Relaxed structures: Pna21 ZnSiN2(010) on P21/c La2Si2O7(011)

3 cells of ZnSiN2(010) on 1 of La2Si2O7(011), with [100] along [100]; the film is strained by +4.9% and +3.7% in the plane and −2.3% along its normal. The learned potential PET-MAD placed the film on the substrate, for up to three pairs of terminations. DFT then relaxed up to 6 Å on each side of the interface, with the rest of the substrate held and the rest of the film rigid, and the same atoms of each slab alone.

The interface (24 La, 72 N, 84 O, 60 Si and 36 Zn atoms), relaxed in r2SCAN+rVV10:
276
Lattice="5.4243 0 0 -0.0936 15.7818 0 0 0 53.76" pbc="T T F"
La 4.159 8.813 7.225
La 4.361 2.788 7.431
O 2.598 10.458 7.442
O 1.254 2.454 7.658
O -0.059 10.707 7.801
O 0.51 7.665 7.884
O 4.003 0.796 8.044
La 3.93 12.674 8.434
Si 1.398 10.665 8.535
O 2.923 4.249 8.629
O 0.158 4.462 8.701
O 3.037 7.548 8.749
Si 1.486 3.535 8.834
O 5.3 14.545 9.109
Si 1.482 7.847 9.175
O 1.75 12.05 9.267
Si 4.056 15.571 9.291
O 2.789 14.564 9.425
O 1.398 9.43 9.605
La 4.201 5.778 10.076
O 1.453 2.929 10.376
O 0.997 6.945 10.409
O 4.534 12.316 10.521
O 4.272 0.711 10.639
La 1.281 13.653 11.015
O 3.96 10.018 11.596
Si 1.524 3.777 11.763
O 2.748 4.847 11.761
O 3.736 7.356 11.848
Si 4.138 11.605 11.909
O 0.158 4.639 12.042
Si 4.211 0.273 12.19
O -0.082 15.005 12.54
Si 3.972 8.756 12.585
O 2.79 12.223 12.574
O 2.753 15.262 12.616
La 1.401 6.818 12.74
O -0.044 11.924 12.905
O 4.497 1.539 13.145
O 1.871 2.879 13.054
O 5.337 8.669 13.481
O 2.748 8.839 13.688
La 4.075 3.812 13.879
La 1.358 0.878 14.039
La 4.066 13.662 14.313
La 1.349 10.728 14.472
O 2.677 5.701 14.663
O 0.087 5.87 14.871
O 0.927 13.001 15.206
O 3.553 11.661 15.297
O 0.044 2.616 15.446
La 4.023 7.722 15.611
O 2.578 15.059 15.735
O 2.634 2.317 15.777
Si 1.452 5.784 15.766
O -0.011 15.317 15.812
Si 1.214 14.267 16.16
O 5.299 9.881 16.268
Si 1.278 2.92 16.459
O 1.738 7.153 16.566
Si 3.943 10.743 16.562
O 2.71 9.691 16.672
O 1.448 4.509 16.768
La 4.108 0.986 17.252
O 1.217 13.835 17.723
O 0.888 2.108 17.794
O 4.537 7.585 17.837
O 4.113 11.64 17.908
La 1.317 8.707 18.38
O 3.976 5.184 18.864
O 2.715 0.002 18.96
O 3.686 2.54 19.065
Si 1.388 14.732 19.069
Si 4.147 6.773 19.172
O 0.031 15.594 19.363
Si 4.117 11.208 19.471
O 5.342 10.158 19.82
Si 3.973 3.909 19.865
O 2.79 7.377 19.854
O 2.753 10.415 19.896
La 1.401 1.971 20.02
O 5.38 7.077 20.185
O 1.778 13.814 20.334
O 4.404 12.474 20.425
O 5.337 3.823 20.761
O 2.748 3.993 20.968
La 3.982 14.747 21.16
La 1.264 11.813 21.319
La 4.066 8.816 21.593
La 1.349 5.881 21.752
O 2.677 0.854 21.943
O 0.087 1.024 22.151
O 0.927 8.154 22.486
O 3.553 6.814 22.577
O 2.598 13.439 22.724
O -0.049 13.551 22.727
La 4.023 2.875 22.891
Si 1.444 0.943 23.011
O 2.578 10.213 23.015
O -0.018 10.432 23.084
Si 1.21 9.415 23.458
O 5.259 5.047 23.616
Si 1.296 13.902 23.599
O 1.622 2.384 23.699
O 2.657 4.862 23.784
Si 3.89 5.908 23.871
O 1.351 15.483 24.032
La 3.844 11.942 24.431
O 1.524 13.011 24.891
O 1.258 8.954 25.059
O 3.961 3.013 25.44
La 1.262 3.908 25.45
O 3.956 6.631 25.358
O 4.466 13.757 25.799
O 5.322 11.027 26.058
Si 1.206 10.126 26.247
O 3.701 0.545 26.283
O 2.52 11.034 26.254
O 0.571 1.955 26.643
Si 4.388 2.01 26.615
Si 3.913 5.886 26.86
Si 4.041 14.839 26.867
O 2.527 5.128 26.978
O 5.338 5.212 27.079
La 1.046 12.869 27.117
La 1.25 7.193 27.533
O 1.087 9.445 27.72
O 2.766 14.384 27.742
O -0.024 15.074 27.767
O 3.755 7.143 27.985
O 3.749 2.286 28.145
La 1.82 0.778 28.21
N 0.367 7.472 29.632
Zn 0.323 9.52 29.587
N 0.217 12.773 29.565
N 0.487 2.273 29.654
Si 4.202 6.905 29.689
Si 4.293 1.827 29.758
Zn 0.328 4.231 29.792
N 3.941 10.485 29.836
Zn -0.027 14.696 29.806
N 3.888 0.144 29.925
N 4.018 5.221 29.882
Si 4.187 12.124 30.001
N 3.276 7.827 30.869
N 3.346 2.64 30.975
N 3.174 13.131 30.959
Si 3.176 9.59 31.102
Zn 1.365 12.191 31.124
Si 3.249 4.403 31.166
Zn 1.44 6.952 31.177
Si 3.092 14.953 31.167
Zn 1.492 1.773 31.261
N 1.542 4.866 31.345
N 1.477 10.1 31.277
N 1.379 15.387 31.285
N 4.173 10.077 32.523
N 4.238 4.857 32.583
N 4.117 15.353 32.565
Zn 4.116 1.748 32.689
Si 0.52 4.374 32.718
Zn 4.088 6.989 32.656
Si 0.471 9.601 32.661
Zn 4.028 12.216 32.747
Si 0.402 14.869 32.693
N 0.572 7.829 32.842
N 0.509 13.083 32.833
N 0.598 2.588 32.876
N 1.156 10.459 34.038
N 1.12 15.721 34.048
N 1.214 5.21 34.083
Si 1.291 1.726 34.223
Zn 3.123 4.358 34.219
Si 1.264 6.993 34.214
Zn 3.082 9.601 34.206
Si 1.214 12.236 34.202
Zn 3.031 14.871 34.229
N 2.995 2.215 34.367
N 2.969 7.486 34.358
N 2.917 12.739 34.368
N 0.278 2.222 35.578
N 0.247 7.482 35.578
N 0.215 12.743 35.578
Si 4 1.723 35.736
Zn 0.4 4.354 35.736
Si 3.969 6.983 35.736
Zn 0.369 9.614 35.736
Si 3.938 12.244 35.736
Zn 0.338 14.875 35.736
N 3.908 5.196 35.895
N 3.877 10.456 35.895
N 3.846 15.717 35.895
N 3.303 2.565 37.107
N 3.272 7.825 37.107
N 3.24 13.086 37.107
Zn 1.381 1.722 37.26
Si 3.211 4.351 37.263
Zn 1.349 6.982 37.26
Si 3.18 9.612 37.263
Zn 1.318 12.243 37.26
Si 3.148 14.873 37.263
N 1.504 4.849 37.416
N 1.472 10.109 37.416
N 1.441 15.37 37.416
N 4.216 4.85 38.634
N 4.184 10.111 38.634
N 4.153 15.371 38.634
Zn 4.093 1.723 38.791
Si 0.498 4.352 38.787
Zn 4.062 6.983 38.791
Si 0.466 9.613 38.787
Zn 4.03 12.244 38.791
Si 0.435 14.873 38.787
N 0.592 2.565 38.941
N 0.56 7.825 38.941
N 0.529 13.086 38.941
N 1.196 5.194 40.156
N 1.165 10.455 40.156
N 1.134 15.716 40.156
Si 1.288 1.722 40.312
Zn 3.113 4.354 40.314
Si 1.256 6.983 40.312
Zn 3.082 9.614 40.314
Si 1.225 12.244 40.312
Zn 3.051 14.875 40.314
N 2.99 2.221 40.471
N 2.959 7.482 40.471
N 2.927 12.742 40.471
N 0.278 2.222 41.679
N 0.247 7.482 41.679
N 0.215 12.743 41.679
Si 3.999 1.723 41.843
Zn 0.4 4.351 41.828
Si 3.967 6.983 41.843
Zn 0.369 9.611 41.828
Si 3.936 12.244 41.843
Zn 0.337 14.872 41.828
N 3.909 5.197 41.988
N 3.878 10.457 41.988
N 3.847 15.718 41.988
N 3.306 2.562 43.215
N 3.275 7.823 43.215
N 3.244 13.084 43.215
Zn 1.395 1.721 43.306
Zn 1.363 6.981 43.306
Zn 1.332 12.242 43.306
Si 3.221 4.347 43.354
Si 3.19 9.608 43.354
Si 3.159 14.869 43.354
N 1.503 4.833 43.489
N 1.472 10.094 43.489
N 1.44 15.355 43.489
N 4.225 4.864 44.739
N 4.194 10.125 44.739
N 4.162 15.385 44.739
Si 0.494 4.381 44.895
Si 0.463 9.641 44.895
Si 0.431 14.902 44.895
Zn 4.148 1.714 44.997
Zn 4.117 6.974 44.997
Zn 4.086 12.235 44.997
N 0.554 2.59 45.08
N 0.522 7.851 45.08
N 0.491 13.111 45.08
Si 1.605 1.653 46.068
Si 1.573 6.914 46.068
Si 1.542 12.174 46.068
N 1.306 0 46.174
N 1.275 5.261 46.174
N 1.244 10.522 46.174
Zn 2.976 4.211 46.269
Zn 2.945 9.472 46.269
Zn 2.914 14.732 46.269
N 3.029 2.324 46.545
N 2.998 7.585 46.545
N 2.966 12.845 46.545

The strained slab of Pna21 ZnSiN2(010) alone (72 N, 36 Si and 36 Zn atoms), relaxed in r2SCAN+rVV10:
144
Lattice="5.4243 0 0 -0.0936 15.7818 0 0 0 30.24" pbc="T T F"
N 0.333 2.324 6.604
N 0.302 7.584 6.604
N 0.271 12.845 6.604
Zn 0.286 4.217 6.877
Zn 0.255 9.478 6.877
Zn 0.224 14.738 6.877
N 4.029 0.008 6.968
N 3.997 5.268 6.968
N 3.966 10.529 6.968
Si 4.324 1.662 7.063
Si 4.293 6.922 7.063
Si 4.262 12.183 7.063
N 3.276 2.599 8.062
N 3.244 7.859 8.062
N 3.213 13.12 8.062
Zn 1.445 1.714 8.154
Si 3.216 4.389 8.244
Zn 1.414 6.974 8.154
Si 3.185 9.65 8.244
Zn 1.383 12.235 8.154
Si 3.154 14.91 8.244
N 1.522 4.875 8.408
N 1.491 10.135 8.408
N 1.46 15.396 8.408
N 4.225 4.839 9.651
N 4.194 10.1 9.651
N 4.163 15.361 9.651
Zn 4.117 1.729 9.832
Si 0.516 4.356 9.79
Zn 4.085 6.989 9.832
Si 0.485 9.616 9.79
Zn 4.054 12.25 9.832
Si 0.454 14.877 9.79
N 0.602 2.573 9.931
N 0.571 7.834 9.931
N 0.54 13.095 9.931
N 1.207 5.206 11.157
N 1.176 10.467 11.157
N 1.145 15.727 11.157
Si 1.295 1.73 11.298
Zn 3.122 4.356 11.315
Si 1.264 6.991 11.298
Zn 3.091 9.617 11.314
Si 1.233 12.251 11.298
Zn 3.059 14.878 11.315
N 2.999 2.227 11.465
N 2.967 7.488 11.465
N 2.936 12.748 11.465
N 0.289 2.227 12.673
N 0.258 7.487 12.673
N 0.226 12.748 12.673
Si 4.011 1.728 12.832
Zn 0.411 4.359 12.832
Si 3.98 6.988 12.832
Zn 0.38 9.619 12.832
Si 3.948 12.249 12.832
Zn 0.349 14.88 12.832
N 3.919 5.201 12.991
N 3.888 10.461 12.991
N 3.857 15.722 12.991
N 3.314 2.57 14.203
N 3.283 7.831 14.203
N 3.251 13.091 14.203
Zn 1.391 1.727 14.356
Si 3.222 4.356 14.359
Zn 1.36 6.987 14.356
Si 3.191 9.617 14.359
Zn 1.329 12.248 14.356
Si 3.159 14.878 14.359
N 1.514 4.854 14.512
N 1.483 10.114 14.512
N 1.452 15.375 14.512
N 4.226 4.855 15.729
N 4.195 10.116 15.729
N 4.164 15.377 15.729
Zn 4.104 1.728 15.887
Si 0.508 4.357 15.883
Zn 4.073 6.989 15.887
Si 0.477 9.618 15.883
Zn 4.041 12.249 15.887
Si 0.446 14.878 15.883
N 0.602 2.57 16.037
N 0.571 7.83 16.037
N 0.54 13.091 16.037
N 1.207 5.2 17.252
N 1.176 10.46 17.252
N 1.145 15.721 17.252
Si 1.298 1.728 17.408
Zn 3.124 4.359 17.41
Si 1.267 6.988 17.408
Zn 3.093 9.62 17.41
Si 1.236 12.249 17.408
Zn 3.062 14.88 17.41
N 3.001 2.226 17.567
N 2.969 7.487 17.567
N 2.938 12.747 17.567
N 0.289 2.227 18.775
N 0.258 7.487 18.775
N 0.226 12.748 18.775
Si 4.01 1.728 18.939
Zn 0.411 4.356 18.923
Si 3.978 6.989 18.939
Zn 0.379 9.617 18.923
Si 3.947 12.249 18.939
Zn 0.348 14.877 18.923
N 3.92 5.202 19.084
N 3.889 10.463 19.084
N 3.858 15.723 19.084
N 3.317 2.568 20.311
N 3.286 7.828 20.311
N 3.254 13.089 20.311
Zn 1.406 1.726 20.402
Si 3.232 4.353 20.45
Zn 1.374 6.987 20.402
Si 3.201 9.613 20.45
Zn 1.343 12.247 20.402
Si 3.17 14.874 20.45
N 1.514 4.839 20.585
N 1.483 10.099 20.585
N 1.451 15.36 20.585
N 4.236 4.869 21.834
N 4.204 10.13 21.834
N 4.173 15.39 21.834
Si 0.505 4.386 21.99
Si 0.473 9.646 21.99
Si 0.442 14.907 21.99
Zn 4.159 1.719 22.093
Zn 4.128 6.98 22.093
Zn 4.097 12.24 22.093
N 0.564 2.595 22.176
N 0.533 7.856 22.176
N 0.502 13.116 22.176
Si 1.615 1.658 23.164
Si 1.584 6.919 23.164
Si 1.553 12.18 23.164
N 1.317 0.006 23.269
N 1.286 5.266 23.269
N 1.255 10.527 23.269
Zn 2.987 4.217 23.365
Zn 2.956 9.477 23.365
Zn 2.925 14.738 23.365
N 3.04 2.329 23.641
N 3.009 7.59 23.641
N 2.977 12.851 23.641

The interface (24 La, 72 N, 84 O, 60 Si and 36 Zn atoms), relaxed in r2SCAN+rVV10:
276
Lattice="5.4243 0 0 -0.0936 15.7818 0 0 0 53.76" pbc="T T F"
La 4.159 8.813 7.209
La 4.361 2.788 7.414
O 2.598 10.458 7.426
O 1.254 2.454 7.642
O -0.059 10.707 7.785
O 0.51 7.665 7.867
O 4.003 0.796 8.027
La 3.93 12.674 8.418
Si 1.398 10.665 8.519
O 2.923 4.249 8.613
O 0.158 4.462 8.684
O 3.037 7.548 8.733
Si 1.486 3.535 8.817
O 5.3 14.545 9.092
Si 1.482 7.847 9.158
O 1.75 12.05 9.25
Si 4.056 15.571 9.275
O 2.789 14.564 9.408
O 1.398 9.43 9.588
La 4.201 5.778 10.059
O 1.453 2.929 10.36
O 0.997 6.945 10.392
O 4.534 12.316 10.505
O 4.272 0.711 10.623
La 1.281 13.653 10.999
O 3.96 10.018 11.579
Si 1.524 3.777 11.746
O 2.748 4.847 11.745
O 3.736 7.356 11.832
Si 4.138 11.605 11.892
O 0.158 4.639 12.026
Si 4.211 0.273 12.173
O -0.082 15.005 12.523
Si 3.972 8.756 12.569
O 2.79 12.223 12.558
O 2.753 15.262 12.6
La 1.401 6.818 12.724
O -0.044 11.924 12.888
O 1.871 2.879 13.038
O 4.497 1.539 13.129
O 5.337 8.669 13.464
O 2.748 8.839 13.672
La 4.075 3.812 13.863
La 1.358 0.878 14.022
La 4.066 13.662 14.296
La 1.349 10.728 14.455
O 2.677 5.701 14.646
O 0.087 5.87 14.854
O 0.927 13.001 15.189
O 3.553 11.661 15.28
O 0.044 2.616 15.43
La 4.023 7.722 15.594
Si 1.452 5.784 15.749
O 2.578 15.059 15.718
O 2.634 2.317 15.76
O -0.011 15.317 15.795
Si 1.214 14.267 16.144
O 5.299 9.881 16.251
Si 1.278 2.92 16.442
O 1.738 7.153 16.549
Si 3.943 10.743 16.545
O 2.71 9.691 16.655
O 1.448 4.509 16.751
La 4.108 0.986 17.235
O 1.217 13.835 17.706
O 0.888 2.108 17.778
O 4.537 7.585 17.82
O 4.113 11.64 17.892
La 1.317 8.707 18.363
O 3.976 5.184 18.847
O 2.715 0.002 18.943
O 3.686 2.54 19.049
Si 1.388 14.732 19.053
Si 4.147 6.773 19.156
O 0.031 15.594 19.347
Si 4.117 11.208 19.454
Si 3.973 3.909 19.849
O 2.79 7.377 19.838
O 5.342 10.158 19.803
O 2.753 10.415 19.88
La 1.401 1.971 20.004
O 5.38 7.077 20.168
O 1.778 13.814 20.318
O 4.404 12.474 20.409
O 5.337 3.823 20.744
O 2.748 3.993 20.952
La 3.982 14.747 21.143
La 1.264 11.813 21.302
La 4.066 8.816 21.576
La 1.349 5.881 21.735
O 2.677 0.854 21.927
O 0.087 1.024 22.134
O 0.927 8.154 22.469
O 3.553 6.814 22.561
O -0.049 13.551 22.71
La 4.023 2.875 22.874
Si 1.45 0.94 23.02
O 2.578 10.213 22.998
O 2.501 13.259 23.056
O 0.008 10.406 23.16
O 5.295 5.034 23.476
Si 1.247 9.385 23.501
O 1.725 2.34 23.766
O 2.759 4.839 23.846
Si 3.96 5.923 23.803
Si 1.157 13.864 23.754
O 1.33 15.473 24.05
La 4.03 11.903 24.532
O 4.182 6.821 25.129
O 1.339 8.931 25.128
O 0.651 13.118 25.075
O 4.572 2.611 25.217
La 1.156 4.085 25.406
O 2.581 11.051 26.128
O 3.207 13.635 26.064
O 3.431 0.521 26.383
Si 1.4 10.023 26.39
O 0.02 10.82 26.513
Si 3.831 2.137 26.555
Si 3.962 6.214 26.65
O 2.467 5.644 26.68
O 2.395 2.777 26.864
O 5.191 5.22 26.915
Si 3.677 14.815 26.998
La 1.234 12.769 27.3
O 5.204 14.759 27.428
La 1.198 0.924 27.672
O 4.159 7.404 27.732
La 1.129 7.092 27.846
O 4.788 2.245 27.856
O 1.749 9.399 27.961
O 2.481 14.713 28.221
N 2.228 11.746 29.438
Si 2.33 10.044 29.531
N 2.416 1.103 29.688
Zn 4.076 2.145 29.773
N 2.222 6.394 29.757
Zn 3.908 7.451 29.772
N 3.893 9.419 29.863
Si 2.608 15.223 29.893
N 4.002 4.123 29.981
Zn 3.873 12.608 29.963
Si 2.503 4.817 30.133
N 4.146 14.553 30.062
N 1.244 9.402 30.832
N 1.409 14.6 31.029
N 1.303 4.055 31.053
Si 4.978 9.901 31.105
Zn 1.423 12.491 31.131
Zn 1.541 1.971 31.226
Si 5.064 4.65 31.235
N 4.966 6.441 31.339
Zn 1.396 7.387 31.27
Si 5.155 15.131 31.289
N 5.091 1.154 31.379
N 4.971 11.679 31.366
N 4.431 3.795 32.643
N 4.386 9.053 32.563
Zn 2.442 9.893 32.647
Si 4.303 7.283 32.737
N 4.453 14.299 32.688
Si 4.38 1.991 32.759
Zn 2.544 4.642 32.845
Si 4.315 12.513 32.777
Zn 2.522 15.116 32.768
N 2.683 1.493 32.918
N 2.599 6.764 32.901
N 2.599 12.017 32.883
N 5.39 1.497 34.126
N 5.329 6.765 34.1
N 5.325 11.991 34.125
Zn 5.184 9.883 34.246
Si 1.664 1.985 34.271
Zn 5.233 4.638 34.293
Si 1.608 7.267 34.277
Si 1.599 12.505 34.262
Zn 5.198 15.155 34.322
N 1.716 3.776 34.434
N 1.691 9.049 34.403
N 1.68 14.291 34.426
N 2.354 1.15 35.641
N 2.322 6.41 35.641
N 2.291 11.671 35.641
Zn 4.276 1.993 35.794
Si 2.415 4.624 35.798
Zn 4.245 7.253 35.794
Si 2.383 9.884 35.798
Zn 4.214 12.514 35.794
Si 2.352 15.145 35.798
N 4.122 4.126 35.951
N 4.091 9.387 35.951
N 4.059 14.647 35.951
N 1.41 4.125 37.168
N 1.379 9.385 37.168
N 1.347 14.646 37.168
Zn 1.563 1.991 37.325
Si 5.128 4.623 37.322
Zn 1.532 7.252 37.325
Si 5.096 9.883 37.322
Zn 1.501 12.513 37.325
Si 5.065 15.144 37.322
N 5.065 1.15 37.476
N 5.034 6.41 37.476
N 5.003 11.671 37.476
N 4.429 3.78 38.691
N 4.398 9.041 38.691
N 4.367 14.302 38.691
Si 4.369 1.992 38.847
Zn 2.512 4.621 38.849
Si 4.338 7.252 38.847
Zn 2.481 9.882 38.849
Si 4.306 12.513 38.847
Zn 2.45 15.142 38.849
N 2.667 1.493 39.006
N 2.636 6.754 39.006
N 2.604 12.015 39.006
N 5.379 1.493 40.214
N 5.347 6.753 40.214
N 5.316 12.014 40.214
Si 1.657 1.992 40.372
Zn 5.225 4.621 40.372
Si 1.625 7.252 40.372
Zn 5.194 9.882 40.372
Si 1.594 12.513 40.372
Zn 5.163 15.143 40.372
N 1.717 3.779 40.531
N 1.686 9.04 40.531
N 1.655 14.3 40.531
N 2.354 1.15 41.743
N 2.322 6.41 41.743
N 2.291 11.671 41.743
Zn 4.266 1.999 41.884
Si 2.409 4.622 41.904
Zn 4.235 7.26 41.884
Si 2.378 9.882 41.904
Zn 4.203 12.52 41.884
Si 2.346 15.143 41.904
N 4.115 4.125 42.044
N 4.084 9.386 42.044
N 4.053 14.647 42.044
N 1.409 4.132 43.275
N 1.378 9.393 43.275
N 1.347 14.653 43.275
Zn 1.533 2.008 43.373
Si 5.125 4.629 43.406
Zn 1.502 7.269 43.373
Si 5.094 9.89 43.406
Zn 1.47 12.529 43.373
Si 5.063 15.15 43.406
N 5.045 1.162 43.557
N 5.014 6.422 43.557
N 4.983 11.683 43.557
N 4.45 3.791 44.801
N 4.419 9.051 44.801
N 4.388 14.312 44.801
Si 4.381 2.007 44.972
Zn 2.598 4.656 45.049
Si 4.35 7.267 44.972
Zn 2.567 9.916 45.049
Si 4.319 12.528 44.972
Zn 2.535 15.177 45.049
N 2.7 1.472 45.161
N 2.669 6.732 45.161
N 2.638 11.993 45.161
Si 1.501 2.234 46.141
Si 1.47 7.494 46.141
Si 1.439 12.755 46.141
N 0.004 1.452 46.254
Zn 0.102 4.776 46.292
N -0.027 6.712 46.254
Zn 0.071 10.036 46.292
N -0.059 11.973 46.254
Zn 0.04 15.297 46.292
N 1.703 3.795 46.58
N 1.672 9.056 46.58
N 1.64 14.317 46.58

The strained slab of Pna21 ZnSiN2(010) alone (72 N, 36 Si and 36 Zn atoms), relaxed in r2SCAN+rVV10:
144
Lattice="5.4243 0 0 -0.0936 15.7818 0 0 0 30.24" pbc="T T F"
N 2.371 1.17 6.627
N 2.34 6.43 6.627
N 2.309 11.691 6.627
Zn 3.984 2.142 6.907
Zn 3.952 7.402 6.907
Zn 3.921 12.663 6.907
N 4.052 4.092 6.953
Si 2.551 4.865 7.048
N 4.021 9.352 6.953
Si 2.519 10.125 7.048
N 3.99 14.613 6.953
Si 2.488 15.386 7.048
N 1.359 4.102 8.039
N 1.328 9.362 8.039
N 1.297 14.623 8.039
Zn 1.465 2.026 8.15
Si 5.102 4.639 8.23
Zn 1.433 7.287 8.15
Si 5.071 9.9 8.23
Zn 1.402 12.548 8.15
Si 5.04 15.161 8.23
N 5.048 1.159 8.407
N 5.016 6.419 8.407
N 4.985 11.68 8.407
N 4.449 3.789 9.646
N 4.417 9.049 9.646
N 4.386 14.31 9.646
Si 4.362 1.998 9.795
Zn 2.537 4.635 9.829
Si 4.33 7.258 9.795
Zn 2.506 9.896 9.829
Si 4.299 12.519 9.795
Zn 2.475 15.156 9.829
N 2.659 1.499 9.936
N 2.627 6.76 9.937
N 2.596 12.02 9.937
N 5.376 1.496 11.157
N 5.344 6.756 11.157
N 5.313 12.017 11.157
Si 1.654 1.992 11.299
Zn 5.228 4.632 11.314
Si 1.622 7.252 11.299
Zn 5.197 9.893 11.314
Si 1.591 12.513 11.299
Zn 5.166 15.153 11.315
N 1.719 3.78 11.46
N 1.688 9.04 11.46
N 1.656 14.301 11.46
N 2.348 1.153 12.678
N 2.317 6.413 12.678
N 2.285 11.674 12.678
Zn 4.27 1.996 12.831
Si 2.409 4.627 12.834
Zn 4.239 7.256 12.831
Si 2.377 9.887 12.834
Zn 4.208 12.517 12.831
Si 2.346 15.148 12.834
N 4.116 4.129 12.987
N 4.085 9.39 12.987
N 4.054 14.65 12.987
N 1.404 4.128 14.204
N 1.373 9.388 14.204
N 1.342 14.649 14.204
Zn 1.558 1.994 14.362
Si 5.122 4.626 14.358
Zn 1.526 7.255 14.362
Si 5.091 9.886 14.358
Zn 1.495 12.516 14.362
Si 5.059 15.147 14.358
N 5.059 1.153 14.512
N 5.028 6.413 14.512
N 4.997 11.674 14.512
N 4.423 3.783 15.727
N 4.392 9.044 15.727
N 4.361 14.305 15.727
Si 4.363 1.995 15.883
Zn 2.506 4.624 15.885
Si 4.332 7.255 15.883
Zn 2.475 9.885 15.885
Si 4.301 12.516 15.883
Zn 2.444 15.145 15.885
N 2.661 1.496 16.042
N 2.63 6.757 16.042
N 2.599 12.018 16.042
N 5.373 1.496 17.25
N 5.342 6.756 17.25
N 5.31 12.017 17.25
Si 1.651 1.995 17.408
Zn 5.219 4.624 17.408
Si 1.62 7.255 17.408
Zn 5.188 9.885 17.408
Si 1.588 12.516 17.408
Zn 5.157 15.146 17.408
N 1.711 3.782 17.567
N 1.68 9.043 17.567
N 1.649 14.303 17.567
N 2.348 1.153 18.779
N 2.317 6.413 18.779
N 2.285 11.674 18.779
Zn 4.26 2.002 18.92
Si 2.403 4.625 18.94
Zn 4.229 7.263 18.92
Si 2.372 9.885 18.94
Zn 4.197 12.523 18.92
Si 2.341 15.146 18.94
N 4.109 4.128 19.08
N 4.078 9.389 19.08
N 4.047 14.65 19.08
N 1.403 4.135 20.311
N 1.372 9.396 20.311
N 1.341 14.656 20.311
Zn 1.527 2.011 20.409
Si 5.119 4.632 20.442
Zn 1.496 7.272 20.409
Si 5.088 9.893 20.442
Zn 1.465 12.532 20.409
Si 5.057 15.153 20.442
N 5.039 1.165 20.593
N 5.008 6.425 20.593
N 4.977 11.686 20.593
N 4.445 3.794 21.838
N 4.413 9.054 21.838
N 4.382 14.315 21.838
Si 4.375 2.01 22.008
Si 4.344 7.27 22.008
Si 4.313 12.531 22.008
Zn 2.592 4.659 22.085
Zn 2.561 9.919 22.085
Zn 2.53 15.18 22.085
N 2.694 1.474 22.197
N 2.663 6.735 22.197
N 2.632 11.996 22.197
Si 1.495 2.237 23.177
Si 1.464 7.497 23.177
Si 1.433 12.758 23.177
N -0.002 1.455 23.29
Zn 0.097 4.779 23.328
N -0.033 6.715 23.29
Zn 0.065 10.039 23.328
N -0.064 11.976 23.29
Zn 0.034 15.3 23.328
N 1.697 3.798 23.616
N 1.666 9.059 23.616
N 1.635 14.32 23.616
